Relaxed structures: TiNBr on PbFI

In the stack, the two sheets are strained by up to about 3% to share a cell.

The stack (Br16F12I12N16Pb12Ti16), relaxed in r2SCAN+rVV10:
84
Lattice="8.4381 0 0 4.7314 12.4389 0 0 0 29.2352" pbc="T T F"
I 4.304 2.074 7.003
I 8.523 2.074 7.003
I 4.474 6.22 7.003
I 8.694 6.22 7.003
I 4.645 10.366 7.003
I 8.865 10.366 7.002
Pb 2.109 0 8.615
Pb 6.328 0 8.615
Pb 2.28 4.147 8.616
Pb 6.499 4.146 8.615
Pb 6.67 8.293 8.615
Pb 10.888 8.293 8.616
F 0 0 10.058
F 4.218 0 10.058
F 2.195 2.071 10.068
F 6.414 2.073 10.068
F 4.391 4.147 10.059
F 8.609 4.147 10.058
F 2.365 6.219 10.066
F 6.584 6.221 10.067
F 4.56 8.292 10.059
F 8.777 8.293 10.058
F 6.754 10.366 10.069
F 10.974 10.367 10.068
Pb 4.304 2.07 11.51
Pb 8.523 2.07 11.512
Pb 4.477 6.221 11.508
Pb 8.691 6.22 11.509
Pb 4.647 10.369 11.513
Pb 8.863 10.368 11.512
I 6.334 0.004 13.132
I 2.284 4.135 13.095
I 6.509 4.155 13.11
I 6.661 8.294 13.128
I 10.875 8.297 13.102
I 6.842 12.434 13.139
Br 0.899 1.731 16.741
Br 6.897 6.385 16.745
Br 8.083 9.502 16.745
Br 4.452 11.051 16.74
Br 4.524 0.171 16.751
Br 5.703 3.273 16.757
Br 2.08 4.846 16.768
Br 3.279 7.939 16.766
Ti 0.311 0.168 18.734
Ti 5.121 1.726 18.742
Ti 1.493 3.279 18.742
Ti 6.304 4.835 18.739
Ti 2.677 6.388 18.75
Ti 7.487 7.946 18.736
Ti 3.859 9.498 18.741
Ti 8.671 11.056 18.737
N 6.936 0.947 19.136
N 3.306 2.502 19.137
N 8.117 4.058 19.137
N 4.491 5.611 19.138
N 9.3 7.168 19.139
N 5.674 8.721 19.136
N 10.484 10.277 19.136
N 6.855 11.831 19.135
N 4.529 0.169 19.853
N 0.901 1.723 19.85
N 5.713 3.279 19.854
N 2.084 4.832 19.859
N 6.896 6.39 19.851
N 3.269 7.947 19.859
N 8.078 9.499 19.85
N 4.452 11.055 19.85
Ti 2.715 0.944 20.249
Ti 6.264 10.275 20.249
Ti 11.076 11.833 20.25
Ti 7.527 2.503 20.251
Ti 3.899 4.054 20.251
Ti 8.708 5.614 20.252
Ti 5.083 7.165 20.251
Ti 9.892 8.724 20.251
Br 6.933 0.948 22.238
Br 3.305 2.501 22.238
Br 8.116 4.057 22.239
Br 4.49 5.61 22.238
Br 9.299 7.168 22.239
Br 5.672 8.721 22.237
Br 10.482 10.277 22.238
Br 6.855 11.83 22.237
